Relaxed point defects in SnO7B4 (Pmn21)

Each is one defect in a periodic cell, named by the atoms that it adds and removes. Nearby atoms may have rearranged, and its site needn't be the most stable one. Unless it was free, the lattice is the bulk crystal's, which may come from another functional.

Sn in place of one O atom (B40O69Sn11, charge +3, atomic moments summing to 0.8 μB), loosely relaxed in r2SCAN:
120
Lattice="0 -4.4513 8.4731 0 8.9027 4.2365 -10.8724 -4.4513 0" pbc="T T T"
O -6.886 -3.427 1.536
O -2.38 -1.663 1.492
O -8.382 -1.605 1.519
O -3.989 1.04 1.524
O -9.243 -3.838 1.877
O -1.631 0.612 1.877
B -8.083 -3.049 2.144
B -2.79 1.408 2.138
B -1.371 -0.764 2.243
B -9.083 -0.616 2.319
B -1.768 3.839 2.313
Sn -5.387 -1.471 2.424
O -9.398 -5.458 3.638
O -7.815 -2.806 3.629
O -3.034 -2.794 3.609
O -9.301 -0.952 3.626
O -1.47 -1.019 3.636
O -3.049 1.65 3.627
O -7.755 1.68 3.608
O -9.342 3.393 3.59
O -1.56 3.501 3.625
O -3.113 6.137 3.609
O -5.431 -3.256 3.893
O -5.415 1.196 3.907
O -5.444 5.657 3.89
O -6.959 -0.633 4.028
O -3.858 -0.63 4.002
O -6.992 3.844 4.033
O -3.9 3.827 4.031
B -2.7 -1.442 4.225
B -8.126 2.998 4.243
B -2.752 7.457 4.241
B -4.102 -3.675 4.346
B -8.107 -1.458 4.272
B -2.753 2.997 4.273
B -6.749 -3.697 4.36
B -6.727 0.766 4.369
B -4.105 0.753 4.365
B -6.744 5.226 4.368
B -4.136 5.228 4.365
Sn 0 1.28 4.544
Sn -0.002 5.57 4.517
O -8.496 -6.084 5.734
O -3.934 -3.427 5.746
O -8.476 -1.656 5.73
O -2.374 -1.634 5.734
O -8.496 2.786 5.728
O -2.393 2.796 5.731
O -6.929 -3.454 5.758
O -6.935 1.012 5.761
O -3.932 0.987 5.762
O -3.944 5.47 5.761
O 0 7.811 5.947
O 0.001 -1.198 6.049
O 0 3.257 5.955
O -9.326 -3.812 6.115
O -1.568 -3.817 6.121
O -9.32 0.606 6.126
O -1.539 0.642 6.117
O -1.556 5.058 6.129
B -8.122 -3.014 6.346
B -2.741 -3 6.343
B -8.14 1.439 6.345
B -2.736 5.89 6.348
B -9.522 -5.206 6.436
B -9.536 -0.785 6.437
B -1.348 -0.752 6.436
B -2.749 1.437 6.35
B -1.339 3.666 6.437
B -9.503 3.689 6.479
Sn -5.451 -1.434 6.626
Sn -5.463 3.015 6.651
O -7.809 -2.793 7.839
O -7.855 1.659 7.846
O -3.067 1.656 7.841
O -7.808 -7.225 7.856
O -9.305 -5.404 7.871
O -3.053 -2.773 7.854
O -9.405 -1.062 7.854
O -1.57 -0.946 7.87
O -1.471 3.387 7.855
O -5.418 -3.222 8.082
O -5.472 1.229 8.086
O -7.013 -0.6 8.203
O -3.943 -0.599 8.247
O -7.001 3.821 8.238
O -3.865 3.844 8.209
O -3.886 -5.051 8.263
O -6.94 -5.048 8.257
B -8.062 -5.876 8.44
B -8.133 -1.435 8.44
B -2.814 -1.421 8.436
B -2.742 3.012 8.44
B -8.168 3.015 8.459
Sn -0.002 -3.979 8.571
B -4.125 -3.665 8.59
B -6.717 -3.639 8.574
B -6.784 0.791 8.569
B -4.167 0.81 8.571
Sn -0.001 1.807 8.607
Sn -10.868 1.489 8.79
Sn -0.004 -1.35 9.256
O -8.45 -1.608 9.941
O -2.425 2.845 9.941
O -6.837 -3.355 9.973
O -2.488 -1.599 9.989
O -6.933 1.032 9.975
O -4.036 1.094 9.971
O 0 3.28 10.202
O -9.151 -3.777 10.374
O -9.299 0.633 10.362
O -1.718 0.684 10.377
B -8.022 -2.924 10.582
B -8.125 1.451 10.579
B -2.851 1.529 10.581
B -1.382 3.686 10.649
B -9.49 -0.767 10.65
Sn -5.438 -1.435 10.908
Sn -5.443 3.023 10.879
O -1.534 3.401 12.064

Sn in place of one O atom (B40O69Sn11, charge +1, atomic moments summing to 0.8 μB), loosely relaxed in r2SCAN:
120
Lattice="0 -4.4513 8.4731 0 8.9027 4.2365 -10.8724 -4.4513 0" pbc="T T T"
O -6.805 -3.513 1.542
O -2.366 -1.652 1.486
O -8.077 -1.583 1.543
O -4.063 0.947 1.529
O -9.157 -3.795 1.881
O -1.713 0.653 1.877
B -7.98 -3.017 2.127
B -2.885 1.432 2.12
B -9.169 -0.722 2.186
B -1.38 -0.701 2.244
B -1.7 3.731 2.182
Sn -5.407 -1.408 2.426
O -9.397 -5.422 3.648
O -7.761 -2.793 3.633
O -3.022 -2.78 3.613
O -1.475 -0.985 3.643
O -9.247 -0.939 3.624
O -7.766 1.664 3.611
O -3.092 1.656 3.633
O -9.343 3.405 3.59
O -1.614 3.516 3.622
O -3.094 6.116 3.607
O -5.418 -3.26 3.902
O -5.421 1.213 3.92
O -5.431 5.66 3.87
O -3.864 -0.62 4.023
O -6.984 3.824 4.016
O -6.915 -0.627 4.069
O -3.944 3.821 4.063
B -2.699 -1.427 4.235
B -8.133 2.99 4.239
B -2.738 7.445 4.236
B -4.092 -3.666 4.347
B -8.089 -1.436 4.264
B -2.77 3.014 4.265
B -6.742 -3.682 4.369
B -6.728 0.782 4.38
B -4.109 0.772 4.377
B -6.721 5.204 4.36
B -4.13 5.234 4.366
Sn 0 5.275 4.4
Sn 0 1.235 4.614
O -8.501 -6.09 5.75
O -3.932 -3.427 5.748
O -8.478 -1.664 5.736
O -2.37 -1.64 5.749
O -8.511 2.8 5.727
O -2.392 2.79 5.736
O -6.935 -3.46 5.767
O -6.941 1.043 5.772
O -3.933 0.992 5.775
O -3.932 5.486 5.76
O 0.001 3.293 5.933
O 0.001 7.958 5.954
O -1.568 -3.82 6.118
O -0.001 -1.188 6.087
O -9.315 0.603 6.128
O -1.558 5.056 6.137
O -9.33 -3.823 6.166
O -1.54 0.633 6.165
B -8.16 1.456 6.343
B -2.721 5.904 6.343
B -8.125 -3.011 6.359
B -2.746 -2.997 6.355
B -2.749 1.443 6.366
B -9.521 -5.227 6.533
B -9.526 -0.783 6.463
B -1.354 -0.77 6.53
B -1.346 3.668 6.465
B -9.492 3.756 6.483
Sn -5.448 -1.401 6.629
Sn -5.464 3.064 6.654
O -7.805 -2.783 7.844
O -3.077 1.666 7.847
O -7.78 -7.246 7.864
O -9.301 -5.454 7.931
O -3.077 -2.789 7.864
O -9.409 -1.064 7.863
O -1.581 -0.985 7.929
O -7.875 1.672 7.853
O -1.462 3.379 7.863
O -5.422 -3.221 8.063
O -5.486 1.248 8.087
O -3.89 -5.074 8.235
O -6.927 -5.035 8.179
O -7.022 -0.586 8.195
O -3.965 -0.58 8.179
O -3.848 3.857 8.205
O -6.999 3.826 8.251
B -8.149 -1.429 8.442
B -2.724 3.016 8.443
Sn -10.87 -8.405 8.526
B -8.04 -5.889 8.474
B -2.838 -1.426 8.469
B -8.177 3.029 8.473
B -4.142 -3.688 8.579
B -6.72 -3.644 8.556
B -6.795 0.804 8.565
B -4.178 0.813 8.557
Sn -10.869 -2.839 8.772
Sn 0 5.939 8.825
Sn 0 -1.539 9.714
O -8.438 -1.605 9.945
O -2.431 2.846 9.947
O -6.835 -3.38 9.963
O -2.793 -1.576 10.015
O -6.934 1.032 9.973
O -4.042 1.078 9.963
O -10.87 -1.185 10.208
O -9.146 -3.777 10.341
O -1.725 0.675 10.333
O -9.296 0.63 10.358
B -8.028 -2.96 10.573
B -9.485 -0.776 10.648
B -8.119 1.452 10.591
B -2.84 1.494 10.569
B -1.382 3.677 10.648
Sn -5.42 -1.41 10.894
Sn -5.44 3.042 10.87
O -1.528 3.412 12.064

Sn in place of one O atom (B40O69Sn11, charge -1, atomic moments summing to 0.7 μB), loosely relaxed in r2SCAN:
120
Lattice="0 -4.4513 8.4731 0 8.9027 4.2365 -10.8724 -4.4513 0" pbc="T T T"
O -6.728 -3.439 1.534
O -2.359 -1.686 1.463
O -8.08 -1.571 1.545
O -4.14 1.028 1.517
O -10.871 -5.308 1.689
O -9.011 -3.859 1.786
O -1.86 0.587 1.779
Sn -0.013 2.658 1.881
B -7.94 -3.011 2.113
B -2.924 1.44 2.104
B -1.385 -0.697 2.19
B -9.121 -0.688 2.26
B -1.747 3.769 2.253
Sn -5.379 -1.424 2.407
O -9.392 -5.387 3.607
O -7.757 -2.778 3.632
O -3.02 -2.772 3.597
O -1.475 -0.952 3.602
O -7.721 1.666 3.591
O -3.079 1.672 3.633
O -9.348 3.369 3.586
O -3.13 6.117 3.589
O -9.064 -0.753 3.706
O -1.792 3.707 3.703
O -5.442 5.685 3.841
O -5.419 -3.26 3.876
O -5.397 1.239 3.909
O -3.849 -0.61 4.024
O -6.998 3.847 4.034
O -6.786 -0.652 4.121
O -4.065 3.798 4.12
B -2.668 -1.42 4.223
B -8.147 2.99 4.226
B -2.724 7.445 4.223
B -4.093 -3.659 4.334
B -8.009 -1.407 4.312
B -2.842 3.045 4.313
B -6.723 5.229 4.349
B -6.743 -3.676 4.365
B -6.686 0.786 4.375
B -4.092 0.781 4.373
B -4.163 5.238 4.355
Sn 0.001 5.273 4.422
Sn -0.002 0.965 4.491
O -8.505 -6.095 5.73
O -3.957 -3.396 5.732
O -2.368 -1.644 5.728
O -8.517 2.767 5.704
O -3.943 5.492 5.749
O -6.9 -3.434 5.762
O -8.442 -1.657 5.756
O -6.928 1.044 5.762
O -3.959 1.013 5.775
O -2.421 2.797 5.759
O -10.87 -1.112 5.918
O -1.622 -3.838 6.108
O -0.002 -1.128 6.098
O -9.305 0.604 6.115
O -1.565 5.057 6.123
O -9.266 -3.838 6.16
O -1.599 0.619 6.166
B -2.758 -2.983 6.332
B -8.16 1.454 6.324
B -2.716 5.902 6.324
B -8.112 -3.013 6.36
B -2.757 1.441 6.372
B -9.485 3.76 6.429
B -9.524 -5.226 6.525
B -9.53 -0.789 6.46
B -1.351 -0.77 6.524
B -1.341 3.662 6.464
Sn -5.45 -1.377 6.628
Sn -5.461 3.076 6.649
O -7.802 -2.772 7.845
O -7.88 1.679 7.838
O -7.775 -7.229 7.857
O -9.285 -5.451 7.923
O -3.098 -2.77 7.854
O -9.394 -1.004 7.86
O -1.602 -0.985 7.921
O -3.083 1.678 7.852
O -1.477 3.44 7.862
O -5.428 -3.221 8.023
O -5.492 1.259 8.059
O -6.921 -5.023 8.189
O -7.014 -0.579 8.211
O -3.978 -0.563 8.198
O -3.859 3.859 8.215
O -3.883 -5.056 8.253
O -7.006 3.833 8.256
B -8.174 -1.42 8.449
B -8.05 -5.873 8.474
Sn 0.001 -3.668 8.494
B -6.719 -3.626 8.541
B -2.835 -1.409 8.471
B -8.206 3.035 8.461
B -2.699 3.026 8.451
B -4.154 -3.664 8.569
B -6.796 0.816 8.553
B -4.186 0.836 8.55
Sn -10.871 0.949 8.796
Sn 0 0.794 8.903
O -6.798 -3.35 9.947
O -8.427 -1.605 9.945
O -2.446 2.851 9.949
O -2.791 -1.565 10.018
O -6.909 1.073 9.959
O -4.09 1.118 9.953
O 0.001 3.379 10.179
O -9.082 -3.778 10.311
O -9.243 0.609 10.344
O -1.801 0.674 10.296
B -7.994 -2.928 10.555
B -8.111 1.467 10.569
B -2.881 1.53 10.552
B -9.507 -0.796 10.677
B -1.363 3.66 10.678
Sn -5.442 -1.405 10.877
Sn -5.445 3.071 10.869
O -1.525 3.381 12.061

Sn in place of one O atom (B40O69Sn11, charge -3, atomic moments summing to 0.6 μB), loosely relaxed in r2SCAN:
120
Lattice="0 -4.4513 8.4731 0 8.9027 4.2365 -10.8724 -4.4513 0" pbc="T T T"
O -2.371 -1.687 1.445
O -6.742 -3.458 1.522
O -8.087 -1.585 1.534
O -4.125 1.008 1.507
O -10.87 -5.315 1.694
O -9.029 -3.858 1.812
O -1.841 0.589 1.808
Sn 0 2.81 1.89
B -7.949 -3.015 2.116
B -2.914 1.439 2.105
B -1.363 -0.707 2.195
B -9.084 -0.654 2.28
B -1.785 3.803 2.277
Sn -5.383 -1.455 2.408
O -9.393 -5.483 3.584
O -7.699 -2.753 3.612
O -3.053 -2.785 3.587
O -1.474 -1.048 3.58
O -7.703 1.663 3.575
O -3.133 1.703 3.614
O -9.332 3.369 3.576
O -3.155 6.116 3.574
O -8.93 -0.661 3.71
O -1.93 3.804 3.711
O -5.456 5.705 3.836
O -5.411 -3.27 3.871
O -5.397 1.245 3.897
O -3.836 -0.598 3.991
O -6.986 3.842 4.018
B -2.679 -1.434 4.199
O -6.705 -0.671 4.166
B -8.15 2.987 4.211
O -4.151 3.788 4.166
B -2.724 7.439 4.21
B -4.09 -3.677 4.323
Sn -10.86 -3.064 4.266
B -7.96 -1.409 4.326
Sn -10.87 0.712 4.335
B -2.893 3.049 4.329
B -6.733 5.225 4.336
B -6.741 -3.677 4.352
B -6.67 0.779 4.369
B -4.089 0.787 4.354
B -4.188 5.242 4.351
O -8.5 -6.11 5.707
O -3.948 -3.433 5.726
O -2.377 -1.66 5.704
O -8.503 2.764 5.684
O -3.96 5.502 5.74
O -6.894 -3.446 5.75
O -8.418 -1.665 5.753
O -6.915 1.045 5.752
O -3.963 0.999 5.76
O -2.447 2.788 5.756
O -10.871 -1.09 5.904
O -1.601 -3.829 6.096
O -0.002 -1.203 6.101
O -9.286 0.605 6.112
O -1.588 5.057 6.121
O -9.241 -3.857 6.24
O -1.623 0.6 6.24
B -2.751 -3.005 6.321
B -8.156 1.45 6.307
B -2.72 5.9 6.307
B -8.12 -3.04 6.362
B -2.748 1.41 6.374
B -9.505 3.748 6.432
B -9.511 -5.213 6.51
B -9.521 -0.775 6.473
B -1.365 -0.757 6.509
B -1.351 3.673 6.475
Sn -5.459 -1.388 6.634
Sn -5.448 3.047 6.636
O -7.772 -7.247 7.849
O -7.771 -2.772 7.849
O -3.108 -2.79 7.846
O -9.379 -1.025 7.846
O -7.847 1.666 7.826
O -1.491 3.416 7.848
O -9.283 -5.509 7.902
O -1.605 -1.047 7.899
O -3.11 1.673 7.856
O -5.424 -3.234 8.015
O -5.49 1.247 8.049
O -3.902 -5.068 8.242
O -6.927 -5.029 8.191
O -7 -0.587 8.194
O -3.971 -0.569 8.203
O -7.016 3.841 8.232
O -3.867 3.849 8.201
B -8.175 -1.425 8.44
B -8.193 3.02 8.436
B -2.696 3.019 8.441
Sn -10.868 -7.98 8.537
B -8.058 -5.889 8.467
B -6.718 -3.626 8.538
B -2.83 -1.427 8.465
B -6.793 0.804 8.54
B -4.185 0.835 8.546
B -4.151 -3.676 8.561
Sn 0.001 0.794 8.843
Sn -10.869 1.416 8.858
O -6.777 -3.345 9.944
O -8.41 -1.59 9.934
O -2.462 2.865 9.938
O -2.784 -1.578 10.007
O -6.915 1.044 9.95
O -4.113 1.128 9.95
O 0 3.308 10.22
O -9.049 -3.765 10.274
O -9.263 0.616 10.331
O -1.835 0.686 10.261
B -7.981 -2.91 10.54
B -2.896 1.548 10.537
B -8.12 1.445 10.553
B -9.546 -0.794 10.671
B -1.325 3.663 10.672
Sn -5.446 -1.415 10.882
Sn -5.453 3.085 10.865
O -1.545 3.384 12.052

Sn in place of one B atom (B39O70Sn11, charge +1), loosely relaxed in r2SCAN:
120
Lattice="0 -4.4513 8.4731 0 8.9027 4.2365 -10.8724 -4.4513 0" pbc="T T T"
O -8.578 -1.602 1.449
O -2.346 -1.627 1.499
O -3.932 1.017 1.511
O -7.024 -3.409 1.64
O -0.038 3.312 1.75
O -9.393 -3.835 1.777
O -1.536 0.654 1.863
B -8.331 -2.917 2.039
B -2.712 1.46 2.096
B -9.616 -0.671 2.213
B -1.279 -0.736 2.227
B -1.358 3.717 2.229
Sn -5.25 -1.13 2.308
O -8.216 -2.689 3.53
O -9.264 -5.4 3.606
O -2.771 -2.798 3.634
O -1.413 -0.901 3.645
O -9.467 -0.797 3.638
O -7.803 1.649 3.602
O -3.052 1.672 3.597
O -9.373 3.413 3.648
O -1.519 3.478 3.628
O -3.076 6.127 3.605
O -5.035 -2.886 3.773
O -5.428 1.134 3.886
Sn -6.673 -3.763 4.009
O -7.049 -0.652 3.994
O -3.787 -0.615 3.955
O -3.897 3.84 4.037
O -5.455 5.661 3.992
O -6.989 3.826 4.09
B -2.583 -1.402 4.223
B -8.307 -1.335 4.206
B -8.174 2.991 4.248
B -2.706 3.034 4.226
B -2.695 7.477 4.225
B -3.871 -3.594 4.302
B -6.786 0.726 4.327
B -4.059 0.753 4.319
B -6.782 5.221 4.433
B -4.093 5.235 4.408
Sn -0.008 5.861 4.515
Sn -0.022 1.386 4.575
O -8.518 -6.177 5.707
O -3.863 -3.413 5.734
O -8.54 -1.644 5.72
O -2.346 -1.614 5.731
O -6.949 0.994 5.75
O -3.916 0.988 5.735
O -8.494 2.761 5.734
O -2.391 2.8 5.723
O -3.871 5.507 5.78
O -6.903 -3.395 5.904
O -0.002 -1.185 5.986
O -10.856 3.227 6.013
O -0.019 3.196 6.018
O -9.293 -3.85 6.071
O -1.516 -3.801 6.138
O -9.366 0.586 6.053
O -1.538 0.649 6.148
O -1.502 5.061 6.077
B -8.212 1.372 6.335
B -2.637 5.908 6.33
B -9.547 -5.237 6.434
B -8.17 -3.004 6.379
B -2.692 -2.979 6.357
B -2.706 1.455 6.353
B -9.539 3.672 6.438
B -9.579 -0.798 6.463
B -1.313 -0.757 6.477
Sn -5.401 2.612 6.479
B -1.323 3.671 6.457
Sn -5.426 -1.521 6.676
O -9.378 -5.46 7.824
O -3.044 -2.786 7.847
O -3.104 1.682 7.829
O -7.814 -7.258 7.881
O -7.906 -2.827 7.885
O -9.392 -0.995 7.875
O -1.491 -0.998 7.875
O -7.996 1.422 7.852
O -1.502 3.448 7.865
O -5.444 -3.245 8.125
O -5.479 1.099 8.086
O -6.86 3.277 8.25
O -3.847 3.911 8.218
O -7.004 -5.074 8.256
O -3.884 -5.065 8.259
O -6.981 -0.726 8.263
O -3.869 -0.624 8.261
B -8.192 -5.869 8.445
B -8.209 2.79 8.443
B -8.201 -1.466 8.477
B -2.699 -1.42 8.472
B -2.731 3.055 8.45
B -6.795 -3.679 8.586
B -4.1 -3.663 8.572
B -6.806 0.658 8.59
B -4.129 0.753 8.587
Sn -0.045 -2.977 8.743
Sn -0.037 1.473 8.77
Sn -0.012 5.805 8.828
O -6.937 -3.425 9.985
O -8.488 -1.629 9.981
O -2.397 -1.636 9.966
O -6.957 0.945 9.992
O -3.983 1.046 9.984
O -2.407 2.829 9.96
O -0.01 3.245 10.245
O -9.337 -3.764 10.307
O -1.601 0.652 10.344
O -9.344 0.608 10.413
B -8.148 -2.987 10.57
B -8.156 1.398 10.604
B -2.758 1.469 10.574
B -9.551 -0.788 10.729
B -1.336 3.687 10.705
Sn -5.451 -1.371 10.925
Sn -5.441 2.951 10.949
O -1.507 3.465 12.099

Sn in place of one B atom (B39O70Sn11, charge -1), loosely relaxed in r2SCAN:
120
Lattice="0 -4.4513 8.4731 0 8.9027 4.2365 -10.8724 -4.4513 0" pbc="T T T"
O -8.593 -1.652 1.456
O -2.368 -1.645 1.49
O -3.987 1.153 1.526
O -6.991 -3.381 1.565
O -0.023 3.316 1.742
O -1.61 0.66 1.798
O -9.373 -3.873 1.917
B -2.733 1.501 2.096
B -8.225 -3.005 2.198
B -9.566 -0.713 2.203
B -1.35 -0.717 2.184
B -1.34 3.723 2.228
Sn -5.527 -1.617 2.423
O -9.649 -5.681 3.58
O -7.999 -2.687 3.567
O -2.814 -2.732 3.605
O -1.453 -0.861 3.606
O -9.414 -0.847 3.621
O -7.856 1.644 3.597
O -3.013 1.65 3.601
O -9.423 3.441 3.623
O -1.459 3.448 3.631
O -3.102 6.142 3.609
O -5.152 -3.109 3.826
O -5.434 1.215 3.903
O -7.001 -0.614 4.017
O -3.84 -0.613 3.998
O -3.814 3.792 4.025
O -5.442 5.428 4.045
O -7.077 3.787 4.109
B -8.221 -1.422 4.157
B -2.622 -1.348 4.208
B -8.245 2.992 4.247
B -2.65 3.002 4.231
B -2.673 7.495 4.248
B -3.847 -3.56 4.259
B -6.789 0.764 4.313
B -4.075 0.758 4.321
B -6.809 5.149 4.449
B -4.082 5.124 4.441
Sn -10.801 -3.025 4.525
Sn -0.009 5.866 4.485
Sn -6.092 -4.651 4.798
O -8.486 -6.099 5.654
O -3.847 -3.377 5.717
O -8.532 -1.62 5.736
O -2.322 -1.602 5.72
O -3.923 1.041 5.732
O -6.966 1.056 5.733
O -8.625 2.727 5.696
O -2.356 2.806 5.725
O -3.847 5.447 5.794
O -6.885 -3.213 5.929
O -0.078 7.74 5.891
O -10.859 -5.612 5.978
O -10.864 -1.255 5.979
O -9.268 -3.826 6.082
O -9.374 0.585 6.071
O -1.536 0.659 6.133
O -1.48 5.062 6.111
O -1.527 -3.794 6.202
B -8.235 1.394 6.328
B -2.706 1.466 6.349
B -2.63 5.905 6.333
B -9.526 -5.217 6.424
B -2.682 -2.956 6.372
B -8.16 -2.944 6.373
B -9.559 -0.797 6.45
Sn -5.486 2.709 6.413
B -9.661 3.632 6.428
B -1.286 3.653 6.447
Sn -5.47 -1.58 6.544
B -1.304 -0.736 6.467
O -7.457 3.743 7.713
O -7.785 -7.232 7.833
O -9.384 -5.474 7.815
O -3.059 -2.725 7.846
O -7.968 1.488 7.828
O -3.076 1.697 7.827
O -7.928 -2.795 7.924
O -9.405 -0.988 7.875
O -1.476 -0.978 7.87
O -1.397 3.375 7.852
O -5.451 -3.247 8.122
O -5.48 1.169 8.074
O -6.994 -0.68 8.244
O -3.663 3.962 8.159
O -7.059 -5.027 8.307
O -3.782 -4.977 8.322
O -3.861 -0.575 8.272
B -8.368 2.891 8.302
B -2.646 3.053 8.443
B -8.202 -5.874 8.471
B -8.198 -1.433 8.479
B -2.7 -1.372 8.46
B -6.804 -3.65 8.606
B -4.102 -3.611 8.602
B -6.802 0.711 8.564
B -4.124 0.795 8.573
Sn -0.001 1.506 8.745
Sn -10.849 -7.407 8.793
Sn -0.034 5.863 8.784
O -6.913 -3.349 10.008
O -8.5 -1.599 9.985
O -2.381 -1.595 9.973
O -6.941 1.003 9.959
O -3.971 1.089 9.972
O -2.38 2.839 9.957
O -0.003 3.284 10.215
O -9.303 -3.784 10.291
O -9.327 0.658 10.38
O -1.584 0.666 10.376
B -8.157 -2.97 10.577
B -8.13 1.452 10.566
B -2.749 1.482 10.577
B -9.554 -0.741 10.704
B -1.325 3.696 10.712
Sn -5.442 -1.522 10.826
Sn -5.341 2.775 11.268
O -1.466 3.403 12.097

Sn in place of one B atom (B39O70Sn11, charge -2, atomic moments summing to 0.7 μB), relaxed in r2SCAN:
120
Lattice="0 -4.4513 8.4731 0 8.9027 4.2365 -10.8724 -4.4513 0" pbc="T T T"
O -8.599 -1.677 1.43
O -7.03 -3.483 1.526
O -2.383 -1.655 1.489
O -3.983 1.153 1.532
O -0.014 3.31 1.746
O -1.619 0.658 1.794
O -9.42 -3.85 2.034
B -2.735 1.503 2.103
B -8.208 -3.01 2.184
B -9.554 -0.731 2.201
B -1.37 -0.722 2.171
B -1.331 3.718 2.234
Sn -5.627 -1.619 2.5
O -7.762 -2.525 3.451
O -2.82 -2.748 3.613
O -9.382 -0.879 3.613
O -1.462 -0.874 3.59
O -7.847 1.654 3.607
O -2.998 1.654 3.601
O -9.436 3.416 3.622
O -1.436 3.441 3.632
O -3.099 6.141 3.61
O -7.999 -4.778 3.88
O -5.141 -3.098 3.887
O -5.401 1.233 3.887
O -3.839 -0.621 3.97
O -7.079 3.794 4.015
O -3.782 3.825 3.963
O -5.452 5.458 4.006
O -6.962 -0.54 4.104
B -8.159 -1.373 4.152
B -2.629 -1.36 4.197
B -8.237 2.999 4.232
B -2.64 3.009 4.219
B -2.689 7.484 4.244
B -3.851 -3.578 4.292
B -4.059 0.752 4.327
B -6.742 0.832 4.356
B -6.814 5.147 4.395
B -4.084 5.158 4.399
Sn -6.178 -4.778 4.53
Sn -10.863 1.419 4.484
Sn -10.778 -3.049 4.578
O -8.601 -6.155 5.71
O -3.838 -3.409 5.748
O -8.504 -1.648 5.717
O -2.328 -1.609 5.723
O -3.865 0.965 5.729
O -6.905 1.164 5.749
O -8.587 2.799 5.711
O -2.342 2.804 5.71
O -3.859 5.43 5.779
O -0.095 7.772 5.828
O -6.864 -3.312 5.905
O -10.835 -1.208 5.958
O -0.007 -1.164 5.982
O -9.288 -3.828 6.147
O -9.287 0.612 6.095
O -1.499 0.665 6.149
O -1.485 5.067 6.116
O -1.527 -3.814 6.232
B -2.695 1.45 6.342
B -2.653 5.898 6.332
B -8.122 -2.987 6.354
B -2.676 -2.966 6.394
B -9.51 -0.779 6.439
B -8.16 1.475 6.358
Sn -5.399 2.865 6.377
B -9.696 3.61 6.439
B -1.273 3.655 6.435
B -9.565 -5.235 6.461
Sn -5.481 -1.696 6.46
B -1.304 -0.744 6.468
O -7.816 -7.24 7.826
O -7.862 1.656 7.827
O -3.053 1.689 7.82
O -9.81 2.995 7.753
O -1.38 3.357 7.839
O -9.42 -5.474 7.851
O -7.877 -2.779 7.914
O -3.049 -2.732 7.858
O -9.396 -1.002 7.862
O -1.47 -0.984 7.874
O -5.443 -3.267 8.128
O -5.442 1.156 8.078
O -7.021 -0.616 8.242
O -3.644 3.954 8.162
O -7.072 -5.038 8.283
O -3.777 -4.98 8.324
O -3.846 -0.588 8.277
B -8.554 2.945 8.408
B -2.634 3.032 8.432
B -8.218 -5.883 8.463
B -8.175 -1.415 8.47
B -2.696 -1.374 8.464
B -6.797 -3.659 8.604
B -4.099 -3.625 8.614
B -6.766 0.77 8.558
B -4.128 0.777 8.565
Sn -10.857 -2.985 8.742
Sn -10.846 -7.435 8.826
Sn -0.075 5.737 8.765
O -6.91 -3.381 10.011
O -8.495 -1.626 9.981
O -2.371 -1.598 9.981
O -6.938 1.05 9.966
O -3.962 1.078 9.97
O -2.373 2.828 9.952
O -0.006 3.254 10.211
O -9.294 -3.8 10.3
O -9.322 0.6 10.364
O -1.576 0.662 10.383
B -8.141 -2.983 10.581
B -8.161 1.434 10.569
B -2.752 1.475 10.576
B -9.553 -0.779 10.696
B -1.327 3.671 10.719
Sn -5.418 -1.486 10.855
Sn -5.39 2.854 11.136
O -1.465 3.368 12.097
